Relaxed point defects in Ag2HfTeO6 (R3)

Each is one defect in a periodic cell, named by the atoms that it adds and removes. Nearby atoms may have rearranged, and its site needn't be the most stable one. Unless it was free, the lattice is the bulk crystal's, which may come from another functional.

As in place of one Te atom (Ag26AsHf13O78Te12, charge -1), relaxed in r2SCAN:
130
Lattice="-2.7221 11.0012 5.4197 10.8883 -3.1432 5.4197 8.1662 7.858 -5.4197" pbc="T T T"
Hf 5.442 6.277 -3.145
Hf 10.899 6.284 -3.148
Hf 8.165 11.005 -3.147
O 3.334 3.255 -2.172
O 6.604 4.875 -2.169
O 9.1 5.982 -2.171
O 14.572 5.971 -2.175
O 6.079 7.987 -2.17
O 11.533 7.991 -2.172
O 9.326 9.597 -2.172
O 6.37 10.7 -2.171
O 6.602 14.341 -2.17
Ag 5.412 3.138 -1.019
Ag 13.633 7.825 -1.018
Ag 8.169 7.855 -1.012
Ag 5.463 12.599 -1.017
Ag 2.714 4.721 -0.01
Ag 8.165 4.702 -0.004
Ag 13.609 4.702 -0.012
Ag 5.437 9.438 -0.004
Ag 10.904 9.432 -0.006
Ag 8.181 14.148 -0.011
O 4.327 1.825 1.046
O 9.786 1.825 1.043
O 7.14 2.812 1.038
O 4.864 4.762 1.042
O 10.314 4.763 1.044
O 7.051 6.544 1.04
O 12.501 6.543 1.043
O 4.416 7.547 1.045
O 9.865 7.547 1.04
O 15.313 7.546 1.048
O 2.133 9.473 1.042
O 7.59 9.482 1.039
O 13.053 9.49 1.037
O 4.314 11.27 1.037
O 9.777 11.262 1.044
O 7.142 12.267 1.044
O 12.588 12.276 1.042
O 4.865 14.199 1.047
O 2.133 0.053 1.056
O 1.7 2.837 1.055
O 12.586 2.823 1.06
O 15.748 4.763 1.056
O 1.598 6.549 1.057
O 17.943 6.53 1.057
O 10.322 14.2 1.056
O 7.056 15.967 1.055
O 4.428 16.984 1.059
Te 8.173 1.543 2.072
Te 13.607 1.546 2.093
Te 2.722 1.569 2.088
Te -0.016 6.3 2.093
Te 5.443 6.283 2.079
Te 10.894 6.285 2.079
Te 16.336 6.283 2.089
Te 2.698 11.009 2.072
Te 8.169 11.004 2.079
Te 13.635 11.019 2.073
Te 5.447 15.716 2.09
Te 10.916 15.721 2.09
Hf 5.453 3.134 2.273
Hf 10.887 3.136 2.286
Hf 2.72 7.862 2.283
Hf 8.169 7.857 2.271
Hf 13.616 7.867 2.273
Hf 5.437 12.569 2.273
Hf 10.899 12.572 2.283
O 8.817 0.123 3.241
O 6.601 1.716 3.228
O 3.651 2.843 3.242
O 9.078 2.838 3.23
O 14.536 2.83 3.246
O 6.097 4.846 3.228
O 0.632 4.852 3.244
O 11.532 4.853 3.24
O 3.884 6.445 3.238
O 9.322 6.444 3.229
O 14.767 6.451 3.242
O 6.367 7.564 3.229
O 11.811 7.569 3.228
O 3.366 9.576 3.228
O 8.817 9.563 3.229
O 14.269 9.57 3.229
O 1.147 11.162 3.242
O 6.598 11.156 3.228
O 12.06 11.155 3.228
O 3.635 12.282 3.229
O 9.09 12.273 3.239
O 14.542 12.286 3.244
O 6.087 14.273 3.243
O 9.339 15.884 3.244
O 12.04 1.734 3.254
O 0.931 7.562 3.255
O 11.536 14.272 3.253
Ag 10.906 -0.068 4.384
Ag 2.727 4.721 4.418
Ag 8.169 4.728 4.444
Ag 13.605 4.711 4.419
Ag -0.056 9.447 4.385
Ag 5.459 9.421 4.439
Ag 10.879 9.422 4.441
Ag 8.177 14.138 4.419
Ag 13.66 14.192 4.387
Ag 8.162 1.59 5.409
Ag 5.557 6.304 5.447
Ag 10.817 6.367 5.447
Ag 8.129 10.904 5.447
Ag 2.743 10.995 5.408
Ag 13.598 10.988 5.409
O 10.301 1.629 6.474
O 7.063 3.439 6.457
O 9.863 4.426 6.472
O 7.606 6.408 6.518
O 4.352 8.104 6.467
O 9.706 8.089 6.517
O 1.71 9.122 6.472
O 7.2 9.07 6.515
O 12.55 9.108 6.456
O 4.896 11.026 6.453
O 10.291 11.039 6.469
O 12.494 12.818 6.475
As 8.169 7.857 7.503
Hf 8.174 4.818 7.707
Hf 5.537 9.373 7.699
Hf 10.798 9.379 7.702
O 8.821 6.491 8.634
O 6.66 7.975 8.628
O 9.027 9.104 8.63
Ag 8.162 7.852 10.72

W in place of one Te atom (Ag12Hf6O36Te5W), loosely relaxed in r2SCAN:
60
Lattice="-2.7221 -7.858 5.4197 -8.1662 1.5716 5.4197 -8.1662 -1.5716 -5.4197" pbc="T T T"
O -9.71 -4.482 -2.154
O -7.208 -3.483 -2.162
O -10.219 -1.439 -2.203
O -4.798 -1.443 -2.204
Ag -10.873 -6.236 -1.018
Ag -13.58 -1.566 -1.027
Ag -8.144 -1.603 -1.002
Ag -8.182 -4.714 0.008
Ag -10.873 -0.019 -0.004
O -12.006 -7.585 1.041
O -9.201 -6.603 1.046
O -11.455 -4.667 1.042
O -6.026 -4.665 1.039
O -3.82 -2.907 1.044
O -14.744 -2.85 1.027
O -11.901 -1.88 1.049
O -1.059 -1.927 1.019
O -14.227 0.038 1.044
O -3.305 0.065 1.038
O -9.273 -2.88 1.067
O -6.473 -1.884 1.053
O -8.732 0.04 1.061
W -16.336 -3.143 2.038
Te -13.613 -7.854 2.075
Te -8.173 -7.872 2.07
Te -10.892 -3.144 2.085
Te -5.437 -3.149 2.075
Hf -10.889 -6.287 2.288
Hf -5.448 -6.294 2.264
Hf -13.637 -1.586 2.278
Hf -8.163 -1.57 2.304
Hf -2.701 -1.584 2.278
O -15.169 -7.701 3.231
O -9.731 -7.709 3.236
O -12.688 -6.59 3.246
O -7.245 -6.598 3.226
O -4.796 -4.588 3.228
O -12.476 -3.009 3.22
O -4.518 -1.871 3.224
O -15.762 -4.581 3.279
O -10.253 -4.578 3.251
O -6.992 -2.983 3.253
O -9.971 -1.879 3.263
O -7.526 0.148 3.267
Ag -13.654 -4.728 4.401
Ag -8.157 -4.737 4.409
Ag -10.915 0.013 4.395
Ag -8.165 -7.848 5.42
Ag -2.763 -7.831 5.399
Ag -10.894 -3.18 5.402
Ag -5.414 -3.133 5.393
O -14.735 -6.037 6.448
O -9.278 -6.033 6.476
O -11.92 -5.041 6.451
O -6.463 -4.987 6.479
O -8.693 -3.103 6.45
Te -10.882 -6.285 7.501
Hf -8.158 -4.684 7.717
O -9.979 -4.978 8.643
O -12.448 -6.12 8.657

W in place of one Te atom (Ag12Hf6O36Te5W, charge +2), loosely relaxed in r2SCAN:
60
Lattice="-2.7221 -7.858 5.4197 -8.1662 1.5716 5.4197 -8.1662 -1.5716 -5.4197" pbc="T T T"
O -10.347 -1.41 -2.335
O -7.192 -3.533 -2.23
O -4.843 -1.418 -2.158
O -8.874 -5.5 -1.867
Ag -13.481 -1.5 -1.05
Ag -10.933 -6.233 -0.956
Ag -8.306 -1.647 -1.037
Ag -10.767 -9.094 -0.087
Ag -13.405 -4.679 -0.098
Ag -5.682 -0.097 -0.056
Ag -10.862 -0.024 -0.016
Ag -8.207 -4.565 0.171
O -3.888 -2.911 0.929
O -14.654 -2.795 0.895
O -14.217 0.052 1.049
O -12.03 -7.496 1.058
O -9.231 -6.577 1.077
O -6.065 -4.718 1.085
O -11.411 -4.644 1.086
O -9.27 -2.833 1.136
O -6.531 -1.948 1.067
O -11.865 -1.836 1.105
O -8.78 -0.023 1.132
O -1.164 -1.976 1.343
W -16.174 -3.109 1.87
Hf -2.983 -1.299 1.888
Te -8.198 -7.847 2.077
Te -13.649 -7.704 2.051
Te -5.446 -3.185 2.059
Te -10.884 -3.126 2.14
Hf -5.466 -6.319 2.339
Hf -13.579 -1.531 2.296
Hf -10.886 -6.262 2.367
Hf -8.137 -1.587 2.409
O -15.243 -7.634 3.14
O -4.488 -1.828 3.121
O -9.771 -7.746 3.24
O -4.705 -4.577 3.19
O -12.488 -3 3.238
O -7.28 -6.594 3.256
O -12.721 -6.547 3.297
O -15.655 -4.619 3.256
O -10.268 -4.562 3.326
O -6.917 -2.985 3.328
O -7.492 0.156 3.29
O -9.949 -1.906 3.36
Ag -10.926 -0.005 4.177
Ag -8.139 -4.734 4.344
Ag -13.611 -4.717 4.488
Ag -11.009 -3.258 5.433
O -6.161 -7.549 6.272
O -9.355 -6.073 6.413
O -8.62 -3.066 6.373
O -14.737 -6.051 6.498
O -11.993 -5.119 6.474
O -6.451 -4.809 6.475
Te -10.93 -6.334 7.515
Hf -8.27 -4.743 7.54
O -10.017 -4.982 8.58
O -12.438 -6.115 8.752

W in place of one Te atom (Ag12Hf6O36Te5W, charge +1, atomic moments summing to 0.9 μB), loosely relaxed in r2SCAN:
60
Lattice="-2.7221 -7.858 5.4197 -8.1662 1.5716 5.4197 -8.1662 -1.5716 -5.4197" pbc="T T T"
O -10.378 -1.413 -2.289
O -7.167 -3.494 -2.171
O -4.832 -1.377 -2.168
O -9.07 -5.685 -2.013
Ag -8.29 -1.657 -1.086
Ag -13.56 -1.573 -1.072
Ag -11.019 -6.043 -1.026
Ag -10.894 -9.192 -0.014
Ag -8.285 -4.694 -0.014
O -3.856 -2.929 0.931
O -14.603 -2.773 0.93
O -3.452 0.198 0.913
O -12.125 -7.502 1.029
O -9.286 -6.603 1.043
O -6.094 -4.684 1.018
O -6.464 -1.881 1.029
O -11.487 -4.624 1.07
O -9.251 -2.878 1.078
O -11.837 -1.805 1.102
O -8.699 0.042 1.057
O -14.262 0.057 1.069
O -1.112 -2.067 1.474
W -16.066 -3.22 1.99
Te -5.449 -3.176 2.02
Hf -2.909 -1.382 1.972
Te -8.232 -7.837 2.073
Te -13.738 -7.742 2.073
Te -10.865 -3.118 2.113
Hf -5.51 -6.315 2.246
Hf -10.94 -6.272 2.309
Hf -8.121 -1.567 2.313
Hf -13.571 -1.511 2.302
O -15.096 -4.608 3.031
O -9.797 -7.71 3.244
O -7.316 -6.541 3.2
O -4.762 -4.602 3.154
O -6.943 -2.98 3.25
O -4.465 -1.901 3.157
O -15.273 -7.614 3.26
O -12.722 -6.606 3.292
O -10.26 -4.578 3.261
O -12.423 -2.928 3.258
O -9.906 -1.893 3.3
O -7.558 0.146 3.301
Ag -10.92 -0.029 4.266
Ag -13.365 -4.696 4.456
Ag -8.132 -4.74 4.479
Ag -13.566 -7.858 5.41
Ag -8.429 -7.725 5.386
Ag -5.417 -3.221 5.368
Ag -10.776 -3.23 5.464
O -14.8 -6.038 6.446
O -11.97 -5.057 6.449
O -8.524 -3.112 6.353
O -6.591 -4.927 6.492
O -9.303 -5.929 6.577
Te -10.922 -6.288 7.535
Hf -8.295 -4.536 7.878
O -12.527 -6.154 8.647
O -10.123 -4.992 8.737

Si in place of one O atom (Ag12Hf6O35SiTe6), loosely relaxed in r2SCAN:
60
Lattice="-2.7221 -7.858 5.4197 -8.1662 1.5716 5.4197 -8.1662 -1.5716 -5.4197" pbc="T T T"
O -7.172 -3.382 -2.362
O -10.185 -1.427 -2.35
O -9.684 -4.48 -2.266
O -4.874 -1.469 -2.334
Ag -7.986 -1.511 -1.247
Ag -2.874 -1.298 -1.15
Ag -10.898 -6.323 -1.142
Ag -13.221 -4.759 -0.087
Ag -8.13 -4.754 -0.149
Ag -5.514 -0.118 -0.115
Ag -10.989 -9.099 0.046
Ag -10.322 -0.107 0.019
O -14.824 -2.808 0.778
O -14.131 0.088 0.831
O -6.14 -4.652 0.948
O -3.873 -2.716 0.86
Si -8.609 -1.796 0.916
O -11.991 -7.48 1.035
O -9.199 -6.54 0.978
O -3.33 0.128 0.955
O -11.619 -1.764 1.246
O -11.512 -4.594 1.271
O -9.349 -3.199 1.278
Te -8.115 -7.854 1.898
Te -13.613 -7.812 2.037
Te -16.311 -3.117 2.039
Te -5.526 -3.023 2.05
Hf -13.57 -1.539 1.97
Hf -5.415 -6.221 2.067
Hf -2.729 -1.56 2.089
O -7.944 -1.276 2.235
Hf -10.874 -6.27 2.303
Te -10.934 -3.157 2.424
O -4.712 -4.49 3
O -9.672 -7.73 3.096
O -15.198 -7.605 3.107
O -7.202 -6.63 3.067
O -15.707 -4.584 3.064
O -12.644 -2.949 3.226
O -12.655 -6.649 3.301
O -4.298 -1.834 3.282
O -10.35 -4.651 3.481
O -10.069 -1.983 3.697
O -6.848 -2.978 3.856
Ag -5.391 0.001 3.951
O -7.593 0.396 4.003
Ag -8.093 -4.887 4.223
Ag -13.709 -4.744 4.344
Hf -8.112 -1.523 4.294
Ag -11.121 -3.162 5.728
O -9.112 -6.08 6.241
O -8.639 -2.96 6.171
O -9.163 -0.438 6.226
O -14.651 -6.117 6.314
O -11.981 -5.142 6.314
O -6.331 -4.94 6.369
Hf -8.164 -4.728 7.332
Te -10.917 -6.351 7.575
O -9.95 -4.896 8.376
O -12.496 -5.894 8.722

Si in place of one O atom (Ag12Hf6O35SiTe6, charge +2), loosely relaxed in r2SCAN:
60
Lattice="-2.7221 -7.858 5.4197 -8.1662 1.5716 5.4197 -8.1662 -1.5716 -5.4197" pbc="T T T"
O -7.185 -3.463 -2.211
O -9.745 -4.558 -2.094
O -10.522 -1.624 -1.911
Ag -13.552 -1.86 -1.133
Ag -11.084 -6.251 -1.049
Ag -8.183 -2.11 -0.876
Ag -8.371 -4.834 -0.014
Ag -5.395 -0.153 -0.002
Ag -10.801 -0.068 0.408
O -12.143 -2.227 0.794
O -9.034 -1.165 0.842
O -6.175 -4.613 0.856
O -14.779 -2.995 1.044
O -3.883 -2.929 0.998
O -9.313 -6.694 1.085
O -11.631 -5.085 1.128
O -1.051 -1.815 1.127
O -6.434 -1.828 1.177
O -14.209 -0.006 1.247
O -3.431 0.062 1.222
O -12.065 -7.889 1.432
Hf -5.452 -6.264 1.81
Te -10.942 -3.481 1.9
Te -8.149 -7.835 2.045
Te -5.466 -3.221 2.021
Te -16.394 -3.108 2.099
Hf -13.588 -1.764 2.144
Hf -2.782 -1.652 2.246
Te -13.729 -7.976 2.439
Hf -10.923 -6.546 2.541
Hf -8.097 -1.526 2.503
Si -10.836 0.003 2.913
O -7.155 -6.596 3.049
O -4.85 -4.777 3.036
O -7.358 0.178 2.996
O -12.452 -0.009 3.067
O -7.066 -3.171 3.165
O -12.323 -3.011 3.188
O -15.746 -4.551 3.279
O -4.51 -2.162 3.324
O -9.526 -7.863 3.38
O -15.365 -7.688 3.417
O -10.396 -4.815 3.367
O -9.995 -1.224 3.441
O -12.684 -6.83 3.628
Ag -13.598 -4.724 4.095
Ag -8.138 -4.728 4.277
Ag -17.983 -7.554 4.814
Ag -4.374 -7.186 4.966
Ag -5.586 -3.326 5.345
Ag -10.77 -2.972 5.255
O -8.951 -5.799 6.093
O -14.821 -6.151 6.225
O -11.923 -4.898 6.195
O -8.789 -3.036 6.485
Te -10.653 -6.288 6.843
O -6.304 -5.003 6.76
Hf -8.116 -4.646 7.658
O -10.107 -5.05 8.243
O -12.886 -6.399 8.406

Si in place of one O atom (Ag12Hf6O35SiTe6, charge -1, atomic moments summing to 0.9 μB), loosely relaxed in r2SCAN:
60
Lattice="-2.7221 -7.858 5.4197 -8.1662 1.5716 5.4197 -8.1662 -1.5716 -5.4197" pbc="T T T"
O -10.208 -1.43 -2.379
O -9.808 -4.5 -2.326
O -7.282 -3.322 -2.323
O -4.919 -1.428 -2.277
Ag -7.976 -1.314 -1.172
Ag -10.848 -6.293 -1.147
Ag -13.364 -1.513 -1.137
Ag -7.862 -5.039 -0.242
Ag -13.278 -4.682 -0.077
Ag -5.524 -0.099 -0.084
Ag -10.957 -9.115 -0.013
Ag -10.35 -0.366 -0.007
O -14.885 -2.782 0.83
O -12 -1.639 0.846
O -5.901 -4.754 0.923
O -3.948 -2.772 0.88
Si -8.417 -2.042 0.939
O -3.353 0.149 0.907
O -14.267 0.18 0.913
O -11.999 -7.519 0.992
O -9.192 -6.531 0.968
O -11.442 -4.566 1.097
O -8.783 -3.573 1.128
Te -13.615 -7.809 2.009
Te -8.139 -7.808 1.958
Hf -13.626 -1.505 1.973
Hf -2.788 -1.541 2.026
Te -16.368 -3.066 2.086
Te -5.543 -3.075 2.052
Hf -5.392 -6.271 2.188
Hf -10.896 -6.197 2.191
Te -10.891 -3.077 2.326
O -8.338 -1.278 2.319
O -15.199 -7.604 3.07
O -9.704 -7.612 3.113
O -7.224 -6.575 3.134
O -15.725 -4.539 3.11
O -4.792 -4.503 3.128
O -12.647 -2.91 3.109
O -12.656 -6.626 3.23
O -4.383 -1.82 3.198
O -10.471 -4.645 3.443
O -6.899 -2.917 3.891
O -7.455 0.385 3.987
O -10.128 -1.995 4.072
Ag -10.974 0.13 4.052
Ag -8.223 -4.779 4.173
Ag -13.516 -4.753 4.35
Hf -8.167 -1.483 4.369
Ag -11.136 -3.252 5.625
O -9.098 -5.996 6.216
O -8.643 -2.924 6.239
O -9.186 -0.376 6.242
O -14.663 -6.099 6.403
O -11.929 -5.127 6.424
O -6.314 -4.902 6.365
Hf -8.136 -4.684 7.345
Te -10.825 -6.38 7.579
O -9.895 -4.914 8.418
O -12.416 -5.957 8.78

Si in place of one O atom (Ag12Hf6O35SiTe6, charge +1, atomic moments summing to 1 μB), loosely relaxed in r2SCAN:
60
Lattice="-2.7221 -7.858 5.4197 -8.1662 1.5716 5.4197 -8.1662 -1.5716 -5.4197" pbc="T T T"
O -9.696 -4.488 -2.254
O -7.193 -3.38 -2.31
O -10.193 -1.439 -2.348
O -4.9 -1.44 -2.326
Ag -10.85 -6.313 -1.178
Ag -7.975 -1.458 -1.213
Ag -13.264 -4.713 -0.095
Ag -8.067 -4.688 -0.097
Ag -5.466 -0.05 -0.141
Ag -10.347 -0.148 0
O -14.83 -2.8 0.818
O -6.041 -4.725 0.934
O -3.876 -2.761 0.891
Si -8.604 -1.789 0.946
O -14.265 0.117 0.878
O -3.31 0.094 0.926
O -11.941 -7.573 0.999
O -9.197 -6.513 0.951
O -11.566 -4.58 1.236
O -11.67 -1.742 1.248
O -9.392 -3.178 1.263
Te -8.146 -7.829 1.904
Te -13.593 -7.843 2.003
Te -5.497 -3.08 2.045
Hf -13.607 -1.517 2.009
Hf -5.405 -6.274 2.126
Te -16.316 -3.105 2.069
Hf -2.734 -1.574 2.105
Hf -10.886 -6.255 2.244
O -7.942 -1.299 2.281
Te -10.977 -3.144 2.407
O -4.717 -4.533 3.045
O -9.688 -7.677 3.104
O -15.191 -7.634 3.056
O -7.216 -6.61 3.074
O -15.704 -4.589 3.064
O -12.654 -6.655 3.234
O -12.677 -2.949 3.229
O -4.302 -1.879 3.307
O -10.388 -4.646 3.444
O -10.099 -1.988 3.7
O -6.846 -2.989 3.938
Ag -5.361 -0.023 3.938
O -7.531 0.363 4.063
Ag -8.163 -4.843 4.174
Ag -11.023 0.234 4.193
Hf -8.135 -1.553 4.333
Ag -13.711 -4.787 4.352
Ag -2.825 -7.586 5.353
Ag -11.145 -3.202 5.685
O -9.143 -6.018 6.204
O -8.651 -2.932 6.183
O -9.161 -0.408 6.249
O -14.662 -6.153 6.346
O -11.971 -5.198 6.328
O -6.287 -4.945 6.34
Hf -8.116 -4.707 7.319
Te -10.846 -6.334 7.504
O -9.893 -4.914 8.382
O -12.409 -5.883 8.782

Si in place of one O atom (Ag12Hf6O35SiTe6, charge -2), loosely relaxed in r2SCAN:
60
Lattice="-2.7221 -7.858 5.4197 -8.1662 1.5716 5.4197 -8.1662 -1.5716 -5.4197" pbc="T T T"
O -9.708 -4.261 -2.203
O -10.562 -1.473 -2.182
O -7.193 -3.329 -2.109
O -4.758 -1.382 -2.055
Ag -8.449 -1.586 -1.155
Ag -10.683 -6.026 -1.134
Ag -13.571 -1.806 -0.917
Ag -15.921 -0.253 -0.192
Ag -8.132 -4.84 0.061
Ag -10.847 -0.069 0.221
O -2.835 -0.305 0.282
O -12.025 -7.76 0.743
O -11.467 -4.968 0.805
O -8.583 -0.085 0.838
O -9.053 -2.943 0.863
O -6.265 -1.912 0.908
O -12.152 -1.81 0.912
O -9.158 -6.694 1.028
O -3.674 -3.01 1.013
O -6.003 -4.651 1.095
O -14.63 -3.012 1.233
O -14.163 0.043 1.173
Te -10.809 -3.252 1.953
Te -5.29 -3.096 2.029
Hf -2.618 -1.491 2.006
Hf -10.963 -6.407 2.099
Hf -8.022 -1.692 2.113
Te -8.167 -7.872 2.167
Te -16.265 -3.028 2.198
Te -14.101 -7.73 2.295
Hf -5.491 -6.162 2.298
Hf -13.494 -1.59 2.401
O -4.42 -1.701 3.005
O -12.798 -6.59 3.079
O -7.283 -0.039 3.119
O -9.785 -7.75 3.232
O -10.27 -4.861 3.18
O -4.681 -4.481 3.236
O -6.847 -2.995 3.176
O -7.311 -6.497 3.267
O -9.641 -1.995 3.268
O -15.781 -4.444 3.436
O -12.404 -2.842 3.461
O -15.412 -7.315 3.616
Ag -10.692 -0.174 3.85
Ag -13.503 -4.7 4.392
Ag -8.341 -4.679 4.515
Si -4.616 -7.025 4.983
Ag -10.839 -3.295 5.31
Ag -8.469 -7.674 5.427
Ag -5.533 -3.235 5.41
O -12.1 -5.017 6.495
O -8.915 -0.165 6.454
O -14.667 -6.083 6.626
O -9.471 -5.915 6.626
O -6.971 -4.729 6.557
O -8.976 -2.899 6.706
Te -11.064 -6.455 7.552
Hf -8.496 -4.519 7.913
O -10.173 -5.022 8.932

Nb in place of one Te atom (Ag12Hf6NbO36Te5, charge -1), loosely relaxed in r2SCAN:
60
Lattice="-2.7221 -7.858 5.4197 -8.1662 1.5716 5.4197 -8.1662 -1.5716 -5.4197" pbc="T T T"
O -10.203 -1.439 -2.209
O -4.769 -1.418 -2.208
O -9.748 -4.427 -2.134
O -7.136 -3.474 -2.137
Ag -10.845 -6.193 -1.033
Ag -8.125 -1.655 -1.02
Ag -13.592 -1.559 -1.018
Ag -8.184 -4.713 -0.082
Ag -13.593 -4.687 -0.013
Ag -10.889 -0.014 -0.009
O -14.666 -2.758 0.947
O -1.166 -1.92 0.933
O -6.044 -4.662 1.045
O -3.848 -2.921 1.036
O -3.322 0.093 1.037
O -11.996 -7.586 1.053
O -9.195 -6.581 1.066
O -11.461 -4.671 1.059
O -9.261 -2.912 1.088
O -11.852 -1.867 1.066
O -6.489 -1.884 1.05
O -8.76 0.031 1.073
O -14.223 0.074 1.054
Nb -16.33 -3.145 1.978
Te -13.607 -7.856 2.087
Te -8.168 -7.852 2.083
Te -10.884 -3.15 2.1
Te -5.449 -3.147 2.076
Hf -10.886 -6.292 2.296
Hf -5.444 -6.281 2.256
Hf -13.631 -1.579 2.268
Hf -8.17 -1.579 2.303
Hf -2.701 -1.585 2.257
O -15.165 -7.718 3.24
O -7.238 -6.57 3.228
O -4.797 -4.585 3.231
O -12.467 -3.013 3.225
O -4.54 -1.859 3.205
O -9.72 -7.696 3.259
O -12.679 -6.596 3.266
O -15.797 -4.643 3.315
O -10.256 -4.589 3.264
O -6.999 -2.986 3.253
O -9.957 -1.898 3.282
O -7.554 0.136 3.279
Ag -13.701 -4.716 4.374
Ag -8.148 -4.738 4.442
Ag -10.912 -0.002 4.407
Ag -8.157 -7.855 5.424
Ag -2.762 -7.852 5.424
Ag -10.872 -3.175 5.432
O -11.92 -5.046 6.45
O -8.645 -3.214 6.375
O -9.289 -6.087 6.497
O -14.735 -6.018 6.45
O -6.436 -4.981 6.504
Te -10.894 -6.295 7.511
Hf -8.165 -4.688 7.719
O -10.002 -4.986 8.648
O -12.467 -6.12 8.653

Nb in place of one Te atom (Ag12Hf6NbO36Te5, charge +1), loosely relaxed in r2SCAN:
60
Lattice="-2.7221 -7.858 5.4197 -8.1662 1.5716 5.4197 -8.1662 -1.5716 -5.4197" pbc="T T T"
O -7.034 -3.417 -2.464
O -10.176 -1.484 -2.161
O -4.581 -1.282 -2.106
O -9.919 -4.46 -1.934
Ag -11.047 -6.38 -0.978
Ag -8.152 -1.524 -0.95
Ag -13.65 -1.555 -0.948
Ag -8.267 -4.66 0.044
Ag -10.85 -0.053 0.023
Ag -16.267 -0.126 0.072
O -6.093 -4.573 0.93
O -9.177 -6.636 1.003
O -11.443 -4.722 1.034
O -9.323 -2.813 1.035
O -3.949 -2.82 1.031
O -11.971 -1.937 1.048
O -6.602 -1.779 1.007
O -11.923 -7.691 1.077
O -1.254 -2.025 1.1
O -14.051 0.013 1.106
O -8.759 0.148 1.092
O -3.33 0.064 1.105
Te -8.081 -7.799 2.045
Te -5.576 -3.065 2.019
Te -13.537 -7.899 2.12
Hf -5.409 -6.181 2.127
Te -10.889 -3.207 2.067
Hf -10.825 -6.332 2.29
Nb -16.493 -3.11 2.342
Hf -2.834 -1.586 2.343
Hf -8.254 -1.483 2.329
Hf -13.337 -1.389 2.488
O -7.194 -6.477 3.128
O -9.622 -7.724 3.236
O -10.194 -4.605 3.214
O -4.895 -4.495 3.161
O -12.464 -3.084 3.232
O -7.132 -2.965 3.165
O -10.066 -1.869 3.244
O -4.693 -1.8 3.22
O -15.088 -7.729 3.319
O -12.596 -6.637 3.27
O -7.59 0.216 3.33
O -15.89 -4.677 3.426
Ag -13.676 -4.823 4.322
Ag -8.112 -4.787 4.401
Ag -10.609 0.193 4.514
Ag -5.32 -3.233 5.323
Ag -8.133 -7.755 5.412
Ag -10.926 -3 5.378
O -7.259 -2.241 6.142
O -8.426 -3.167 6.312
O -14.674 -5.998 6.383
O -11.814 -4.904 6.427
O -9.226 -6.018 6.54
O -6.371 -5.028 6.553
Te -10.87 -6.191 7.523
Hf -8.062 -4.775 7.789
O -12.459 -5.979 8.61
O -9.946 -4.924 8.662

Y in place of one Hf atom (Ag12Hf5O36Te6Y, charge +1), loosely relaxed in r2SCAN:
60
Lattice="-2.7221 -7.858 5.4197 -8.1662 1.5716 5.4197 -8.1662 -1.5716 -5.4197" pbc="T T T"
O -9.723 -4.545 -2.255
O -7.332 -3.366 -2.257
O -10.234 -1.409 -2.19
O -4.869 -1.394 -2.21
Ag -13.479 -1.539 -1.082
Ag -7.972 -1.431 -1.04
Ag -2.858 -1.419 -0.996
Ag -10.837 -6.131 -0.879
Ag -8.045 -4.589 -0.099
Ag -13.563 -4.618 0.014
Ag -10.912 -9.396 0.069
Ag -5.528 -0.206 0.105
O -14.816 -2.71 0.882
O -9.167 -1.406 0.855
O -5.963 -4.751 1.044
O -3.819 -2.862 1.022
O -1.107 -1.837 0.955
O -3.315 0.084 1.032
O -14.239 0.17 0.996
O -11.959 -7.567 1.064
O -9.132 -6.438 1.084
O -11.499 -4.599 1.091
O -9.374 -2.877 1.119
O -12.008 -1.85 1.067
O -6.457 -1.996 1.239
Te -16.372 -3.068 1.966
Te -13.578 -7.846 2.07
Te -8.159 -7.789 2.056
Te -5.357 -3.242 2.122
Te -11.092 -3.084 2.214
Hf -13.72 -1.48 2.214
Hf -5.412 -6.335 2.271
Hf -10.894 -6.226 2.278
Hf -2.737 -1.541 2.277
Y -8.119 -1.763 2.811
O -7.421 0.272 3.05
O -4.496 -4.699 3.077
O -15.614 -4.475 3.086
O -15.165 -7.634 3.18
O -9.698 -7.592 3.236
O -12.683 -6.565 3.247
O -7.168 -6.602 3.242
O -12.719 -2.997 3.215
O -10.368 -4.52 3.329
O -4.461 -1.935 3.297
O -6.774 -3.361 3.438
O -10.262 -1.849 3.4
Ag -8.274 -4.915 4.391
Ag -13.679 -4.758 4.443
Ag -13.615 -7.851 5.381
Ag -11.024 -3.183 5.477
O -8.721 -3.021 6.322
O -14.698 -6.059 6.447
O -9.24 -5.95 6.439
O -11.917 -5.29 6.361
O -6.36 -4.987 6.403
Hf -8.015 -4.592 7.553
Te -10.728 -6.018 7.657
O -9.796 -4.765 8.68
O -12.301 -6.004 8.78
